Relaxed structures from a DFT study of these cases:
- an O vacancy with added 2 H near the interface of amorphous Al2O3 on amorphous In3GaZn2O8
- an O vacancy near the interface of amorphous Al2O3 on amorphous In3GaZn2O8

They can include metastable forms and reference structures, such as a clean host or a free molecule. Learned potentials proposed many of the starting structures, and made any amorphous part.

A periodic cell (Al52Ga10H2In30O157Zn20), relaxed in r2SCAN:
271
Lattice="11 0 0 0 11 0 0 0 26.1985" pbc="T T T"
O 0.368 10.114 0.203
O 7.534 9.437 0.253
In 8.232 3.524 0.377
In 2.523 3.755 0.606
O 5.539 7.118 0.56
Zn 6.916 0.201 0.823
Zn 3.574 0.37 0.79
Ga 5.719 5.248 1.027
O 9.244 5.191 0.957
O 5.975 3.2 1.145
In 3.482 7.459 1.1
In 9.397 9.136 1.11
O 1.342 7.764 1.17
O 3.842 5.213 1.406
In 0.103 6.061 1.427
Zn 0.026 2.477 1.6
O 9.161 2.268 1.716
O 3.28 9.692 1.732
O 3.292 2.067 1.915
Zn 1.344 9.744 1.962
O 1.031 4.011 2.265
O 5.843 0.118 2.448
O 9.444 7.494 2.418
O 0.853 0.834 2.547
O 8.845 10.551 2.569
O 6.533 5.64 2.726
Zn 8.462 5.728 2.677
In 5.331 2.134 2.797
O 3.952 7.271 3.158
Zn 4.11 5.187 3.404
Ga 10.328 0.131 3.495
Ga 2.331 1.571 3.466
Zn 8.857 2.755 3.541
O 0.578 6.537 3.618
O 0.235 9.471 3.625
In 4.29 9.479 3.567
O 7.156 1.981 3.945
O 9.438 4.534 4.002
Ga 10.189 7.745 4.13
O 4.712 3.539 4.204
O 6.159 8.928 4.196
In 7.262 10.713 4.163
O 3.532 0.39 4.27
In 0.647 4.456 4.314
Zn 2.325 7.14 4.29
O 10.037 1.528 4.604
In 6.414 6.89 4.561
O 2.658 5.305 4.821
O 1.766 2.602 4.885
O 8.536 7.149 5.024
O 2.953 8.736 5.215
Zn 1.183 9.508 5.366
In 6.31 2.889 5.636
O 8.838 10.178 5.578
O 6.847 5.007 5.677
O 10.848 8.12 5.9
Zn 4.29 0.516 6.047
O 6.323 0.498 5.979
In 8.955 5.017 6.057
In 3.145 3.914 6.198
O 0.105 4.863 6.302
O 5.156 6.946 6.267
In 9.168 1.059 6.475
Zn 1.184 1.604 6.517
O 4.507 2.389 6.613
O 8.137 2.965 6.742
In 8.874 8.427 6.856
O 1.2 10.671 6.857
Zn 0.388 6.586 7.067
In 3.89 8.274 7.128
Zn 5.864 5.498 7.319
O 10.626 1.977 7.528
O 4.285 10.318 7.613
O 2.121 2.86 7.73
O 9.367 6.445 7.656
O 1.79 7.773 7.868
O 7.158 8.75 7.997
In 6.421 10.77 7.997
O 4.176 4.732 8.078
Ga 0.942 9.486 8.213
O 8.354 0.556 8.371
In 3.99 2.559 8.706
In 7.783 2.782 8.847
O 10.183 9.173 8.79
O 5.945 1.726 8.902
O 6.838 4.831 8.908
In 0.388 3.038 9.098
O 4.362 8.052 9.249
Zn 8.645 5.611 9.253
O 9.453 3.862 9.693
Zn 2.3 7.504 9.815
O 1.807 9.669 9.844
In 6.566 8.187 9.934
In 3.942 10.127 9.878
O 3.241 1.097 10.009
In 4.842 5.199 10.057
In 9.28 0.073 10.15
O 6.066 10.234 10.19
Ga 10.178 8.063 10.341
O 10.844 1.371 10.395
O 1.851 3.746 10.385
O 8.519 7.22 10.402
O 0.547 6.911 10.618
Zn 1.478 0.446 10.676
O 4.638 3.248 10.723
Zn 5.965 1.618 10.909
O 7.962 1.667 10.857
O 3.218 6.305 11.061
O 6.031 6.5 11.147
O 9.888 9.534 11.514
Ga 3.002 2.746 11.567
In 9.258 2.937 11.83
In 1.441 5.308 11.848
O 3.731 9.539 12.011
Zn 7.903 6.383 12.126
O 2.09 1.295 12.332
In 4.495 7.481 12.293
O 10.868 3.985 12.419
O 7.977 4.524 12.558
O 5.316 1.23 12.677
O 6.256 8.573 12.658
Zn 5.528 10.348 12.799
O 2.891 4.067 12.859
O 9.998 1.385 13.3
Ga 9.934 8.985 13.296
O 8.721 7.585 13.462
Ga 0.819 1.436 13.611
In 2.457 9.466 13.65
O 0.623 8.376 13.752
O 0.907 5.657 14.024
O 3.42 7.539 14.009
Al 10.945 4.22 14.146
Ga 5.874 2.1 14.172
O 5.688 3.942 14.152
Al 7.542 4.239 14.249
Zn 3.849 4.502 14.365
O 7.682 2.434 14.479
In 7.144 8.471 14.566
O 1.301 10.944 14.582
O 6.368 10.423 14.663
O 0.881 2.867 14.762
O 9.415 9.922 14.833
O 9.417 4.506 14.98
Al 0.734 7.078 14.961
In 9.106 1.072 15.205
O 7.286 5.761 15.301
O 3.055 9.391 15.727
O 5.206 1.567 15.874
O 4.049 5.781 15.898
O 10.186 7.226 15.878
Al 3.632 7.639 15.857
Al 8.961 5.922 15.977
O 5.626 7.679 15.958
O 1.917 6.892 16.226
Al 6.117 0.071 16.255
O 3.005 3.522 16.272
Al 9.761 8.942 16.311
Al 1.801 10.523 16.274
Al 5.788 5.846 16.358
Al 1.179 2.659 16.517
O 8.071 8.485 16.635
O 10.305 2.086 16.727
Al 2.385 5.193 16.692
O 7.779 0.438 16.803
O 1.999 1.146 16.894
Al 4.536 2.864 16.931
O 5.771 4.157 17.046
O 0.277 9.7 16.962
O 0.68 4.331 17.076
O 5.469 9.869 17.378
Al 9.605 3.509 17.505
O 8.795 5.099 17.537
Al 6.516 8.313 17.466
O 3.861 7.767 17.865
O 7.915 2.875 18.045
O 6.613 6.392 18.036
O 2.579 10.267 18.226
Al 7.063 4.445 18.277
Al 7.861 1.183 18.401
O 4.217 2.021 18.443
Al 4.08 9.42 18.358
O 2.576 5.311 18.451
Al 2.546 1.138 18.709
Al 0.836 9.615 18.698
O 1.425 2.564 18.84
Al 1.117 4.374 19.034
Al 2.743 6.964 18.962
O 6.43 0.563 19.224
O 10.2 3.487 19.225
O 1.357 8.005 19.213
O 6.842 8.638 19.215
O 10.151 9.08 19.316
O 9.312 0.867 19.379
O 0.058 5.769 19.446
H 5.764 4.426 19.482
O 0.76 0.195 19.594
Al 10.882 1.838 19.558
Al 7.218 6.984 19.695
H 7.856 4.616 19.876
Al 10.679 7.445 19.933
Al 5.049 1.531 19.989
Al 9.502 5.051 19.967
O 8.904 6.784 20.028
O 4.519 9.338 20.147
Al 6.35 10.011 20.333
Al 9.467 10.351 20.297
O 3.339 0.864 20.403
O 3.493 6.749 20.551
O 1.8 4.324 20.889
O 6.041 6.403 20.883
O 5.917 2.741 21.049
O 7.955 10.225 21.108
Al 5.901 4.584 21.226
O 0.402 1.907 21.304
Al 4.849 7.741 21.325
O 5.507 0.307 21.436
Al 0.921 0.195 21.49
Al 3.763 10.446 21.513
Al 2.901 5.501 21.628
O 2.036 9.828 21.57
O 9.781 4.682 21.696
O 0.117 7.419 21.654
O 10.385 10.405 21.78
O 6.188 8.763 21.965
Al 1.361 3.101 22.084
O 4.293 4.541 22.184
Al 6.459 1.588 22.346
Al 1.673 8.172 22.413
Al 0.122 5.76 22.58
O 3.622 8.316 22.567
O 8.146 2.162 22.651
O 7.101 4.765 22.738
Al 7.55 9.558 22.692
Al 8.675 3.907 22.842
O 1.904 6.338 22.802
O 2.747 2.386 22.977
O 0.671 4.069 23.328
O 3.926 10.893 23.35
O 0.978 0.415 23.471
Al 4.115 3.367 23.511
O 8.972 8.889 23.516
Al 10.438 10.011 23.482
O 6.982 0.051 23.599
O 5.554 2.347 23.711
Al 2.611 0.869 23.906
O 0.724 8.803 23.884
O 10.034 5.91 23.976
O 5.004 6.436 23.965
Al 6.534 5.715 24.16
Al 4.119 7.886 24.195
Al 8.514 1.487 24.283
Al 5.366 10.771 24.387
O 9.251 3.375 24.511
Al 9.267 7.372 24.478
O 9.796 0.325 24.608
O 7.549 7.057 24.806
O 5.37 9.059 24.81
Al 10.946 4.045 24.92
O 3.977 3.392 25.287
O 2.801 8.039 25.341
Al 0.483 0.694 25.388
O 6.543 4.573 25.526
O 2.303 0.759 25.596
Al 5.655 2.579 25.596
Al 1.006 8.436 25.648
O 7.431 1.77 25.665
O 0.343 2.442 25.826
Al 6.542 8.163 25.8
O 5.159 0.745 25.859
O 10.238 7.826 25.867
O 1.01 5.022 25.968

A periodic cell (Al52Ga10H2In30O157Zn20, charge +2), relaxed in r2SCAN:
271
Lattice="11 0 0 0 11 0 0 0 26.1985" pbc="T T T"
O 0.289 10.032 0.219
In 8.176 3.547 0.335
O 7.587 9.549 0.285
O 5.428 7.15 0.403
In 2.508 3.725 0.703
Zn 3.563 0.321 0.772
Ga 5.676 5.289 1.047
O 5.968 3.213 1.139
O 9.215 5.117 1.058
In 3.416 7.456 1.136
O 1.278 7.712 1.145
In 9.422 9.036 1.087
Zn 7.483 0.408 1.186
O 3.805 5.225 1.43
In 0.071 5.988 1.428
O 9.002 2.12 1.64
Zn 10.917 2.339 1.634
O 3.242 9.666 1.75
O 3.257 2.019 1.913
Zn 1.306 9.735 1.975
O 0.933 3.912 2.238
O 5.94 0.132 2.411
O 9.45 7.441 2.402
O 0.81 0.762 2.585
O 8.847 10.509 2.553
O 6.487 5.727 2.706
Zn 8.422 5.701 2.737
In 5.321 2.095 2.782
O 3.928 7.261 3.17
Zn 4.134 5.187 3.437
Ga 2.308 1.517 3.475
Zn 8.838 2.722 3.502
Ga 10.28 0.034 3.608
O 0.572 6.472 3.603
O 0.218 9.4 3.635
In 4.25 9.442 3.593
O 7.15 1.97 3.956
O 9.416 4.483 4.009
Ga 10.195 7.688 4.124
O 4.728 3.521 4.17
O 6.125 8.926 4.223
In 7.22 10.702 4.207
O 3.567 0.379 4.261
In 0.629 4.397 4.315
Zn 2.304 7.095 4.318
O 10.019 1.531 4.588
In 6.409 6.899 4.598
O 2.644 5.258 4.806
O 1.757 2.564 4.884
O 8.536 7.135 5.004
O 2.927 8.706 5.224
Zn 1.162 9.466 5.392
O 8.897 10.189 5.513
In 6.297 2.901 5.625
O 6.848 5.011 5.67
O 10.846 8.069 5.898
O 6.349 0.496 6.016
Zn 4.307 0.509 6.055
In 8.955 4.981 6.074
In 3.112 3.905 6.225
O 0.108 4.841 6.299
O 5.117 6.911 6.264
In 9.145 1.072 6.475
Zn 1.175 1.582 6.532
O 4.501 2.387 6.599
O 8.113 2.968 6.754
In 8.897 8.415 6.846
O 1.163 10.653 6.86
Zn 0.387 6.554 7.09
In 3.877 8.257 7.135
Zn 5.856 5.479 7.32
O 10.605 2.011 7.505
O 4.294 10.302 7.612
O 2.115 2.827 7.745
O 9.362 6.422 7.655
O 1.782 7.759 7.874
O 7.166 8.738 7.955
In 6.431 10.758 8.024
O 4.16 4.714 8.071
Ga 0.931 9.471 8.224
O 8.365 0.552 8.387
In 3.999 2.537 8.696
O 10.172 9.149 8.782
O 5.952 1.709 8.917
In 7.783 2.779 8.86
O 6.825 4.828 8.911
In 0.37 3.021 9.103
O 4.38 8.024 9.234
Zn 8.639 5.597 9.257
O 9.441 3.856 9.73
Zn 2.273 7.51 9.827
O 1.815 9.649 9.844
In 6.562 8.136 9.881
In 3.953 10.108 9.867
O 3.253 1.078 9.998
In 4.803 5.212 10.045
In 9.263 0.077 10.188
O 6.085 10.18 10.209
Ga 10.154 8.047 10.332
O 10.849 1.348 10.392
O 1.812 3.734 10.402
O 8.499 7.199 10.411
O 0.523 6.899 10.616
Zn 1.488 0.434 10.661
O 4.627 3.255 10.708
Zn 5.961 1.681 10.918
O 7.96 1.688 10.896
O 3.201 6.319 11.06
O 6.017 6.481 11.154
O 9.858 9.504 11.522
Ga 2.996 2.74 11.551
In 1.429 5.313 11.842
In 9.253 2.966 11.874
O 3.764 9.519 11.992
Zn 7.873 6.409 12.151
O 2.121 1.269 12.319
In 4.501 7.466 12.303
O 10.817 4.065 12.486
O 5.309 1.205 12.655
O 7.994 4.566 12.682
O 6.286 8.539 12.685
Zn 5.588 10.325 12.669
O 2.904 4.079 12.821
O 10.053 1.417 13.308
Ga 9.973 8.935 13.291
O 8.752 7.531 13.532
Ga 0.871 1.433 13.611
In 2.514 9.511 13.648
O 0.683 8.396 13.728
O 0.995 5.671 14.048
O 3.425 7.563 14.017
Ga 5.899 1.976 14.18
O 5.613 3.838 14.232
Al 0.041 4.235 14.204
Al 7.379 4.176 14.264
Zn 3.78 4.435 14.389
O 7.706 2.417 14.461
In 7.206 8.575 14.553
O 6.416 10.515 14.615
O 1.353 10.959 14.606
O 1.036 2.887 14.722
O 9.434 9.906 14.809
Al 0.839 7.114 14.949
In 9.184 1.076 15.194
O 9.673 4.439 15.333
O 7.352 5.569 15.452
O 3.135 9.416 15.742
Al 3.679 7.66 15.844
O 5.273 1.562 15.924
O 4.077 5.792 15.892
O 10.29 7.264 15.862
O 5.694 7.662 15.916
Al 9.04 6.01 15.988
Al 6.199 0.076 16.249
O 3.067 3.558 16.282
O 1.978 6.934 16.257
Al 9.825 8.96 16.296
Al 1.872 10.542 16.294
Al 5.776 5.858 16.388
Al 1.331 2.652 16.471
O 8.143 8.403 16.612
O 10.503 2.033 16.667
Al 2.45 5.246 16.73
O 7.882 0.384 16.764
O 2.152 1.168 16.888
Al 4.572 2.857 16.942
O 0.329 9.72 16.957
O 0.773 4.332 17.067
Al 9.871 3.631 17.156
O 5.737 4.186 17.212
O 5.559 9.862 17.335
Al 6.566 8.298 17.438
O 8.109 2.928 17.639
O 8.997 5.246 17.638
O 3.963 7.774 17.898
Al 7.314 4.477 17.964
O 6.661 6.38 17.997
O 2.607 10.276 18.212
Al 7.951 1.292 18.273
Al 4.135 9.466 18.297
O 4.234 2.056 18.455
O 2.634 5.356 18.503
Al 2.582 1.163 18.726
Al 0.897 9.613 18.686
O 1.491 2.602 18.847
Al 1.168 4.392 19.031
O 6.506 0.714 19.137
O 10.23 3.5 19.054
Al 2.872 7.004 19.05
O 1.439 8.01 19.238
O 6.851 8.608 19.192
O 9.337 0.903 19.307
O 10.198 9.059 19.298
Al 10.896 1.875 19.44
O 0.082 5.775 19.425
O 0.789 0.234 19.531
H 7.624 4.569 19.595
Al 9.463 5.056 19.563
Al 7.184 6.946 19.673
Al 10.75 7.441 19.921
Al 5.085 1.588 19.953
O 8.884 6.736 20.031
O 4.562 9.614 20.023
Al 6.345 10.063 20.211
Al 9.463 10.37 20.208
O 3.341 0.992 20.449
O 3.58 6.763 20.691
O 1.787 4.377 20.938
O 6.073 6.218 20.873
O 5.947 2.926 20.963
O 7.944 10.246 21.017
O 0.354 1.956 21.238
Al 0.907 0.246 21.408
O 5.596 0.437 21.386
O 9.326 4.615 21.445
Al 3.784 10.505 21.437
O 2.046 9.898 21.515
Al 5.908 4.598 21.581
H 9.036 5.536 21.62
O 0.272 7.416 21.621
Al 2.893 5.508 21.696
O 10.383 10.423 21.691
Al 4.97 7.481 21.769
O 6.205 8.733 21.902
Al 1.281 3.131 22.076
Al 6.451 1.723 22.293
O 4.249 4.533 22.331
Al 1.759 8.279 22.394
O 3.613 8.446 22.611
Al 7.541 9.579 22.593
Al 0.269 5.945 22.727
O 8.122 2.204 22.78
O 7.083 4.793 22.937
O 1.999 6.378 22.943
Al 8.672 3.94 23.018
O 2.593 2.432 23.087
O 0.452 4.144 23.248
O 3.94 10.977 23.268
O 0.908 0.41 23.415
O 8.964 8.951 23.417
Al 10.455 10.037 23.392
O 9.725 6.072 23.527
O 5.123 6.703 23.544
O 6.985 0.029 23.594
Al 4.019 3.316 23.601
O 5.511 2.373 23.679
O 0.731 8.82 23.849
Al 2.547 0.81 23.879
Al 4.103 8.007 24.245
Al 8.3 1.185 24.27
Al 6.508 5.866 24.253
Al 9.179 7.46 24.38
Al 5.33 10.853 24.382
O 9.756 0.267 24.591
O 9.274 3.597 24.651
O 5.335 9.156 24.846
O 7.495 7.21 24.854
Al 0.01 3.836 24.968
O 3.942 3.4 25.347
O 2.771 8.008 25.349
Al 0.436 0.582 25.393
O 2.244 0.567 25.556
O 7.379 1.775 25.645
Al 5.591 2.525 25.647
O 6.456 4.72 25.573
Al 0.969 8.391 25.624
O 5.024 0.813 25.803
O 10.228 7.725 25.755
O 0.337 2.308 25.851
O 0.989 4.941 25.925
Al 6.519 8.328 25.885

A periodic cell (Al52Ga10H2In30O157Zn20, charge +2), relaxed in r2SCAN:
271
Lattice="11 0 0 0 11 0 0 0 26.1985" pbc="T T T"
O 0.282 10.041 0.226
O 7.518 9.48 0.294
In 8.177 3.533 0.438
O 5.375 7.104 0.357
In 2.497 3.726 0.701
Zn 3.574 0.33 0.766
Zn 6.95 0.268 0.835
O 9.149 5.211 0.98
Ga 5.656 5.27 1.038
In 3.381 7.44 1.146
In 9.381 9.094 1.117
O 5.971 3.214 1.154
O 1.252 7.716 1.16
O 3.796 5.21 1.438
In 0.041 5.997 1.44
O 9.131 2.227 1.698
Zn 0.002 2.358 1.658
O 3.241 9.661 1.735
O 3.257 2.018 1.91
Zn 1.307 9.728 1.979
O 0.964 3.958 2.264
O 5.83 0.124 2.412
O 9.442 7.468 2.416
O 0.836 0.761 2.594
O 8.841 10.522 2.586
O 6.48 5.736 2.685
Zn 8.418 5.73 2.726
In 5.306 2.117 2.803
O 3.926 7.265 3.167
Zn 4.126 5.204 3.446
Ga 2.318 1.52 3.488
Zn 8.854 2.73 3.537
Ga 10.29 0.053 3.592
O 0.569 6.493 3.616
O 0.232 9.415 3.647
In 4.264 9.46 3.575
O 7.144 1.97 3.933
O 9.416 4.517 4
Ga 10.196 7.714 4.134
O 4.718 3.539 4.194
O 6.147 8.934 4.179
In 7.253 10.711 4.155
O 3.567 0.383 4.272
In 0.634 4.422 4.33
Zn 2.302 7.118 4.324
O 10.039 1.531 4.608
In 6.418 6.914 4.591
O 2.646 5.284 4.827
O 1.767 2.578 4.888
O 8.538 7.146 5.019
O 2.949 8.719 5.226
Zn 1.179 9.48 5.394
O 8.891 10.186 5.538
In 6.317 2.886 5.631
O 6.848 5.008 5.656
O 10.856 8.085 5.909
O 6.362 0.491 5.992
Zn 4.322 0.501 6.054
In 8.953 5.008 6.066
In 3.142 3.9 6.206
O 0.098 4.843 6.312
O 5.152 6.937 6.271
In 9.161 1.063 6.483
Zn 1.186 1.591 6.534
O 4.517 2.378 6.602
O 8.135 2.97 6.748
In 8.9 8.431 6.857
O 1.2 10.66 6.866
Zn 0.392 6.563 7.089
In 3.889 8.262 7.14
Zn 5.873 5.485 7.311
O 10.624 1.979 7.534
O 4.309 10.307 7.619
O 2.128 2.847 7.739
O 9.368 6.44 7.659
O 1.794 7.764 7.882
O 7.178 8.753 7.985
In 6.442 10.767 8.015
O 4.181 4.721 8.063
Ga 0.946 9.479 8.226
O 8.371 0.559 8.393
In 4.011 2.546 8.692
O 10.188 9.167 8.794
O 5.966 1.72 8.908
In 7.802 2.787 8.857
O 6.844 4.83 8.903
In 0.388 3.037 9.098
O 4.388 8.036 9.247
Zn 8.649 5.611 9.256
O 9.46 3.87 9.728
Zn 2.292 7.51 9.831
In 6.577 8.162 9.911
O 1.823 9.664 9.851
In 3.957 10.122 9.865
O 3.255 1.094 9.998
In 4.826 5.215 10.035
In 9.284 0.086 10.183
O 6.085 10.208 10.224
Ga 10.176 8.058 10.339
O 10.852 1.379 10.42
O 1.822 3.742 10.408
O 8.52 7.21 10.418
O 0.546 6.911 10.636
Zn 1.489 0.449 10.664
O 4.643 3.261 10.705
Zn 5.98 1.68 10.907
O 7.978 1.698 10.895
O 3.219 6.311 11.062
O 6.041 6.477 11.15
Ga 3.013 2.741 11.544
O 9.883 9.519 11.527
In 9.29 2.966 11.862
In 1.446 5.313 11.857
O 3.779 9.519 11.99
Zn 7.904 6.398 12.144
O 2.134 1.277 12.322
In 4.522 7.465 12.29
O 10.831 4.081 12.512
O 5.323 1.22 12.65
O 8.021 4.563 12.686
O 6.306 8.548 12.654
Zn 5.602 10.338 12.653
O 2.912 4.067 12.829
O 10.071 1.43 13.322
Ga 9.992 8.943 13.291
O 8.77 7.537 13.523
Ga 0.893 1.442 13.619
In 2.523 9.491 13.632
O 0.693 8.381 13.738
O 3.447 7.544 14.006
O 1.026 5.656 14.09
Ga 5.905 2.008 14.166
O 5.632 3.87 14.239
Al 0.051 4.232 14.232
Al 7.408 4.186 14.27
Zn 3.786 4.447 14.389
O 7.713 2.426 14.478
In 7.221 8.57 14.528
O 6.424 10.501 14.6
O 1.365 10.944 14.584
O 1.035 2.878 14.755
O 9.444 9.909 14.81
Al 0.846 7.109 14.968
In 9.203 1.09 15.202
O 9.679 4.44 15.365
O 7.372 5.581 15.455
O 3.155 9.404 15.727
Al 3.699 7.65 15.827
O 5.275 1.569 15.903
O 4.087 5.785 15.904
O 10.299 7.26 15.879
O 5.712 7.648 15.903
Al 9.047 6.01 16.031
Al 6.205 0.087 16.221
O 3.071 3.564 16.303
O 1.997 6.946 16.27
Al 9.834 8.96 16.29
Al 1.898 10.541 16.261
Al 5.793 5.832 16.377
Al 1.335 2.65 16.512
O 8.153 8.399 16.618
O 10.507 2.037 16.708
Al 2.45 5.248 16.735
O 7.885 0.388 16.752
O 2.18 1.16 16.859
Al 4.583 2.855 16.937
O 0.351 9.717 16.934
O 0.768 4.348 17.077
Al 9.875 3.647 17.189
O 5.768 4.167 17.215
O 5.56 9.874 17.307
Al 6.562 8.321 17.402
O 8.13 2.919 17.683
O 8.982 5.259 17.684
O 4.014 7.765 17.898
Al 7.336 4.461 18.003
O 6.642 6.345 18.007
O 2.628 10.279 18.185
Al 7.957 1.272 18.274
Al 4.15 9.466 18.283
O 4.253 2.052 18.45
O 2.616 5.36 18.513
Al 0.931 9.632 18.645
Al 2.611 1.163 18.7
O 1.491 2.582 18.791
Al 1.137 4.387 19.024
O 6.51 0.698 19.127
O 10.269 3.5 19.078
Al 2.938 6.99 19.051
O 1.528 8.041 19.225
O 6.801 8.598 19.166
O 9.344 0.865 19.299
O 10.222 9.016 19.262
Al 10.907 1.841 19.424
O 0.024 5.827 19.382
O 0.786 0.199 19.522
H 7.68 4.516 19.671
Al 6.976 6.936 19.657
Al 9.492 4.981 19.754
Al 10.942 7.492 19.873
Al 5.094 1.587 19.962
O 4.55 9.598 20.015
O 8.694 6.723 20.176
Al 6.329 10.069 20.202
Al 9.468 10.326 20.196
O 3.335 0.979 20.423
O 3.546 6.739 20.708
O 1.73 4.338 20.908
O 5.979 6.18 20.881
O 5.926 2.905 20.974
O 7.94 10.171 20.989
H 8.752 6.757 21.144
O 0.361 1.902 21.212
Al 0.895 0.197 21.411
O 5.595 0.424 21.36
Al 3.767 10.503 21.409
O 9.725 4.688 21.519
O 2.038 9.85 21.518
Al 5.872 4.556 21.607
O 0.095 7.437 21.608
Al 2.821 5.479 21.691
O 10.364 10.383 21.692
Al 4.913 7.454 21.829
O 6.18 8.696 21.92
Al 1.254 3.08 22.07
Al 6.504 1.672 22.33
O 4.199 4.527 22.343
Al 1.667 8.208 22.436
Al 0.038 5.763 22.504
Al 7.507 9.604 22.607
O 8.147 2.32 22.701
O 3.533 8.357 22.664
O 1.798 6.324 22.83
O 7.114 4.839 22.884
O 2.602 2.373 23.037
Al 8.792 4.133 22.959
O 3.951 10.944 23.242
O 0.491 4.053 23.299
O 0.906 0.383 23.4
O 8.919 8.922 23.442
Al 10.4 10.04 23.411
O 6.962 0.092 23.521
Al 3.988 3.281 23.589
O 9.658 5.932 23.649
O 5.101 6.678 23.578
O 5.507 2.383 23.672
Al 2.547 0.764 23.84
O 0.67 8.812 23.868
Al 6.494 5.822 24.24
Al 8.552 1.585 24.291
Al 4.077 7.988 24.285
Al 5.357 10.857 24.338
Al 9.167 7.415 24.413
O 9.771 0.335 24.584
O 9.294 3.386 24.615
O 5.324 9.155 24.837
O 7.476 7.152 24.866
Al 0.034 3.802 24.984
O 3.914 3.356 25.34
Al 0.469 0.568 25.396
O 2.728 7.976 25.362
O 2.289 0.512 25.522
O 6.401 4.634 25.526
O 7.401 1.817 25.634
Al 5.627 2.601 25.604
Al 0.928 8.385 25.638
O 5.134 0.79 25.83
O 10.184 7.752 25.789
O 0.431 2.294 25.872
Al 6.483 8.263 25.852
O 0.956 4.937 25.958
